Relaxed structures: R32 Ni3S2(10-11) on I4/mmm NbPd3(001)

5 cells of Ni3S2(10-11) on 5 of NbPd3(001), with [2-1-1-3] along [120]; the film is strained by −2.6% and −3.6% in the plane and +3.4% along its normal. The learned potential PET-MAD placed the film on the substrate, for up to three pairs of terminations. DFT then relaxed up to 6 Å on each side of the interface, with the rest of the substrate held and the rest of the film rigid, and the same atoms of each slab alone.

The interface (15 Nb, 45 Ni, 45 Pd and 30 S atoms), relaxed in r2SCAN+rVV10:
135
Lattice="3.8963 7.7926 0 -7.7926 3.8963 0 0 0 35.84" pbc="T T F"
Pd -3.895 1.951 6.771
Pd 0.002 1.951 6.771
Pd -5.843 3.899 6.771
Pd -1.946 3.899 6.771
Pd 1.95 3.899 6.771
Pd -3.895 5.847 6.771
Pd 0.002 5.847 6.771
Pd -1.946 7.795 6.771
Pd 1.95 7.795 6.771
Pd -3.895 9.743 6.771
Pd -1.95 1.95 8.639
Nb -7.79 3.9 8.619
Nb -3.893 3.9 8.619
Nb 0.003 3.9 8.619
Pd -5.846 5.847 8.639
Pd -1.95 5.847 8.639
Pd 1.947 5.847 8.639
Nb -3.893 7.796 8.619
Nb 0.003 7.796 8.619
Pd -1.95 9.743 8.639
Pd -3.894 1.948 10.646
Pd 0.002 1.948 10.646
Pd -5.843 3.897 10.646
Pd -1.947 3.897 10.646
Pd -3.894 5.845 10.646
Pd 0.002 5.845 10.646
Pd -5.843 7.793 10.646
Pd -1.947 7.793 10.646
Pd 1.95 7.793 10.646
Pd -3.894 9.741 10.646
Pd 0.009 0.022 12.629
Nb -1.944 1.961 12.626
Pd -3.906 3.902 12.634
Pd 0.01 3.903 12.629
Nb -5.843 5.844 12.624
Nb 1.937 5.841 12.625
Nb -1.945 5.852 12.622
Pd -3.907 7.775 12.638
Pd -0.004 7.779 12.618
Nb -1.956 9.743 12.607
Pd 0.035 1.974 14.638
Pd -1.937 3.934 14.601
Pd 1.939 3.89 14.649
Pd -1.943 7.777 14.602
Pd 1.936 7.793 14.563
Pd -3.89 9.749 14.557
Pd -0.041 9.731 14.578
Pd -5.859 3.92 14.673
Pd -3.917 5.825 14.657
Pd 0 5.837 14.658
Pd -1.988 1.937 16.45
Nb -3.909 7.782 16.537
Nb -0.019 0.063 16.63
Nb -3.875 3.853 16.551
Pd 2.059 5.915 16.575
Pd -2.08 9.712 16.624
Nb -0.064 3.913 16.703
Pd -1.889 6.019 16.733
Nb 0.021 7.878 16.711
Pd -5.794 5.939 16.855
Ni -5.669 3.678 18.439
S -1.788 4.342 18.485
Ni -3.719 5.427 18.514
S -0.629 9.503 18.491
Ni -3.835 9.82 18.549
Ni 1.657 4.566 18.615
S 1.256 6.805 18.572
S 0.466 1.27 18.678
Ni -1.378 2.294 18.787
Ni -1.956 7.823 18.82
S -4.132 7.644 18.896
Ni -0.355 5.648 19.473
Ni -3.482 3.235 19.654
Ni -5.741 6.304 19.651
Ni 2.78 7.856 19.656
S 0.879 3.986 20.713
Ni -6.664 4.328 20.723
Ni -0.515 8.995 20.708
S -2.241 1.669 20.775
Ni -1.26 3.66 20.784
S -4.531 4.739 20.792
Ni 1.809 5.954 20.783
Ni -3.527 6.71 20.759
S -1.384 7.01 20.821
S -3.823 10.238 20.773
S 0.501 1.234 22.792
Ni -1.462 2.209 22.786
S -1.841 4.365 22.814
Ni 1.641 4.538 22.766
Ni -3.793 5.339 22.803
S 1.285 6.693 22.817
S -4.181 7.488 22.79
Ni -0.665 7.668 22.792
S -1.053 9.807 22.794
Ni -3.01 10.782 22.78
Ni -3.435 3.185 23.846
Ni -0.318 5.522 23.846
Ni -5.773 6.302 23.846
Ni 2.799 7.86 23.846
Ni -2.656 8.639 23.846
S -2.233 1.602 24.887
Ni -1.264 3.562 24.907
S 0.884 3.94 24.887
Ni -6.718 4.342 24.907
S -4.571 4.719 24.887
Ni 1.853 5.9 24.907
Ni -3.601 6.679 24.907
S -1.454 7.057 24.887
Ni -0.484 9.017 24.907
S -3.792 10.174 24.887
S 0.499 1.174 26.941
Ni -1.482 2.115 26.902
S -1.839 4.291 26.941
Ni 1.635 4.453 26.902
Ni -3.82 5.232 26.902
S 1.278 6.629 26.941
S -4.177 7.408 26.941
Ni -0.703 7.57 26.902
S -1.06 9.746 26.941
Ni -3.041 10.687 26.902
Ni -3.425 3.137 28.015
Ni -0.308 5.475 28.015
Ni -5.762 6.254 28.015
Ni 2.809 7.813 28.015
Ni -2.645 8.592 28.015
Ni -1.171 3.451 28.934
Ni -6.625 4.23 28.934
Ni 1.946 5.789 28.934
Ni -3.508 6.568 28.934
Ni -0.391 8.906 28.934
S -2.206 1.588 29.079
S 0.911 3.926 29.079
S -4.544 4.705 29.079
S -1.427 7.043 29.079
S -3.765 10.16 29.079

The strained slab of R32 Ni3S2(10-11) alone (45 Ni and 30 S atoms), relaxed in r2SCAN+rVV10:
75
Lattice="3.8963 7.7926 0 -7.7926 3.8963 0 0 0 24" pbc="T T F"
S 0.41 1.314 6.756
S -1.927 4.431 6.756
S 1.19 6.768 6.756
S -4.265 7.548 6.756
S -1.148 9.886 6.756
Ni -1.449 2.361 6.905
Ni 1.668 4.699 6.905
Ni -3.787 5.478 6.905
Ni -0.67 7.816 6.905
Ni -3.008 10.933 6.905
Ni -3.533 3.288 7.828
Ni -0.416 5.626 7.828
Ni -5.871 6.405 7.828
Ni 2.701 7.964 7.828
Ni -2.754 8.743 7.828
S -2.327 1.728 8.906
Ni -1.365 3.709 8.945
S 0.79 4.066 8.906
Ni -6.82 4.489 8.945
S -4.665 4.845 8.906
Ni 1.752 6.047 8.945
Ni -3.703 6.827 8.945
S -1.548 7.183 8.906
Ni -0.586 9.164 8.945
S -3.885 10.3 8.906
Ni -1.57 2.291 10.94
Ni 1.547 4.629 10.94
Ni -3.908 5.408 10.94
Ni -0.791 7.746 10.94
Ni -3.128 10.863 10.94
S 0.387 1.321 10.962
S -1.951 4.439 10.962
S 1.166 6.776 10.962
S -4.289 7.556 10.962
S -1.172 9.893 10.962
Ni -3.547 3.258 12.001
Ni -0.43 5.596 12.001
Ni -5.885 6.376 12.001
Ni 2.687 7.934 12.001
Ni -2.768 8.713 12.001
S -2.345 1.676 13.043
S 0.771 4.014 13.043
S -4.683 4.793 13.043
S -1.566 7.131 13.043
S -3.904 10.248 13.043
Ni -1.376 3.636 13.063
Ni -6.831 4.415 13.063
Ni 1.741 5.974 13.063
Ni -3.714 6.753 13.063
Ni -0.597 9.091 13.063
S 0.386 1.248 15.097
Ni -1.595 2.189 15.058
S -1.951 4.365 15.097
Ni 1.522 4.527 15.058
Ni -3.932 5.306 15.058
S 1.166 6.703 15.097
S -4.289 7.482 15.097
Ni -0.815 7.644 15.058
S -1.172 9.82 15.097
Ni -3.153 10.761 15.058
Ni -3.537 3.211 16.171
Ni -0.42 5.549 16.171
Ni -5.875 6.328 16.171
Ni 2.697 7.887 16.171
Ni -2.758 8.666 16.171
Ni -1.283 3.525 17.09
Ni -6.738 4.304 17.09
Ni 1.834 5.863 17.09
Ni -3.621 6.642 17.09
Ni -0.504 8.98 17.09
S -2.319 1.662 17.235
S 0.798 3.999 17.235
S -4.656 4.779 17.235
S -1.539 7.117 17.235
S -3.877 10.234 17.235

The interface (15 Nb, 45 Ni, 45 Pd and 30 S atoms), relaxed in r2SCAN+rVV10:
135
Lattice="3.8963 7.7926 0 -7.7926 3.8963 0 0 0 35.84" pbc="T T F"
Pd -0.002 0.004 6.635
Pd -3.898 3.9 6.635
Pd -0.002 3.9 6.635
Pd -3.898 7.797 6.635
Pd -0.002 7.797 6.635
Nb -1.948 1.952 6.694
Nb -5.844 5.848 6.694
Nb -1.948 5.848 6.694
Nb 1.949 5.848 6.694
Nb -1.948 9.745 6.694
Pd -3.895 1.949 8.61
Pd 0.002 1.949 8.61
Pd -5.843 3.897 8.609
Pd -1.947 3.897 8.609
Pd 1.949 3.897 8.609
Pd -3.895 5.846 8.61
Pd 0.002 5.846 8.61
Pd -1.947 7.793 8.609
Pd 1.949 7.793 8.609
Pd -3.895 9.742 8.61
Nb -0.004 0.002 10.649
Pd -1.948 1.95 10.612
Nb -3.9 3.898 10.649
Nb -0.004 3.898 10.649
Pd -5.844 5.846 10.612
Pd -1.948 5.846 10.612
Pd 1.948 5.846 10.612
Nb -3.9 7.795 10.649
Nb -0.004 7.795 10.649
Pd -1.948 9.742 10.612
Pd -0.004 1.937 12.6
Pd -5.852 3.888 12.617
Pd -1.96 3.894 12.601
Pd -3.896 5.842 12.61
Pd -0.002 5.857 12.607
Pd -5.831 7.799 12.606
Pd -1.945 7.8 12.614
Pd 1.942 7.793 12.615
Pd -3.893 9.748 12.62
Pd -0.005 9.739 12.614
Nb -1.952 1.938 14.628
Pd -0.003 3.886 14.578
Nb -5.839 5.834 14.598
Nb -1.941 5.855 14.603
Nb 1.957 5.86 14.597
Pd -3.915 3.872 14.653
Pd -3.846 7.806 14.659
Pd -0.009 7.824 14.685
Pd 3.862 7.783 14.69
Nb -1.969 9.739 14.664
Pd -5.855 7.75 16.43
Pd -0.006 1.988 16.518
Pd -1.926 3.904 16.479
Pd -3.866 5.822 16.535
Pd 0.009 5.786 16.452
Pd -3.913 2.017 16.632
Pd -5.849 3.924 16.574
Pd -1.922 7.778 16.648
Pd 1.919 7.819 16.631
Pd -3.93 9.732 16.594
S 2.124 5.623 18.644
S -1.05 3.289 18.683
Ni -3.038 4.307 18.719
Ni 0.312 6.77 18.734
S -0.25 8.792 18.732
Ni -2.131 9.824 18.698
Ni -0.677 1.168 18.816
S -6.552 4.115 18.804
S -3.383 6.431 18.778
Ni -5.266 7.429 18.843
Ni 0.463 4.511 19.738
Ni -1.834 7.608 19.712
Ni -2.653 2.169 19.789
Ni -5.011 5.261 19.816
Ni -4.208 10.68 19.788
S -0.639 6.032 20.834
S -2.98 9.131 20.85
Ni -0.482 2.553 20.892
Ni -5.921 3.295 20.883
S -3.774 3.699 20.865
Ni -2.793 5.654 20.86
S -6.136 6.829 20.859
Ni 0.314 7.99 20.88
S 2.461 8.358 20.872
Ni -5.143 8.774 20.908
Ni -0.682 1.134 22.897
S -1.066 3.285 22.91
S -6.519 4.057 22.907
Ni -3.016 4.258 22.892
S 2.048 5.623 22.912
S -3.401 6.399 22.902
Ni 0.09 6.584 22.891
Ni -5.364 7.364 22.893
S -0.287 8.736 22.906
Ni -2.243 9.701 22.895
Ni -2.663 2.104 23.95
Ni 0.454 4.442 23.95
Ni -5.001 5.221 23.95
Ni -1.884 7.559 23.95
Ni -4.222 10.676 23.95
Ni -0.492 2.482 25.011
Ni -5.947 3.261 25.011
S -3.799 3.638 24.991
Ni -2.83 5.599 25.011
S -0.682 5.976 24.991
S -6.137 6.755 24.991
Ni 0.287 7.936 25.011
S 2.435 8.314 24.991
Ni -5.168 8.716 25.011
S -3.02 9.093 24.991
Ni -0.711 1.034 27.007
S -1.067 3.21 27.046
S -6.522 3.99 27.046
Ni -3.049 4.151 27.007
S 2.05 5.548 27.046
S -3.405 6.327 27.046
Ni 0.069 6.489 27.007
Ni -5.386 7.268 27.007
S -0.288 8.665 27.046
Ni -2.269 9.606 27.007
Ni -2.653 2.056 28.12
Ni 0.464 4.394 28.12
Ni -4.991 5.173 28.12
Ni -1.874 7.511 28.12
Ni -4.212 10.628 28.12
Ni -0.399 2.37 29.038
Ni -5.854 3.15 29.038
Ni -2.737 5.487 29.038
Ni 0.38 7.825 29.038
Ni -5.075 8.604 29.038
S -3.772 3.624 29.184
S -0.655 5.962 29.184
S -6.11 6.741 29.184
S 2.462 8.3 29.184
S -2.993 9.079 29.184
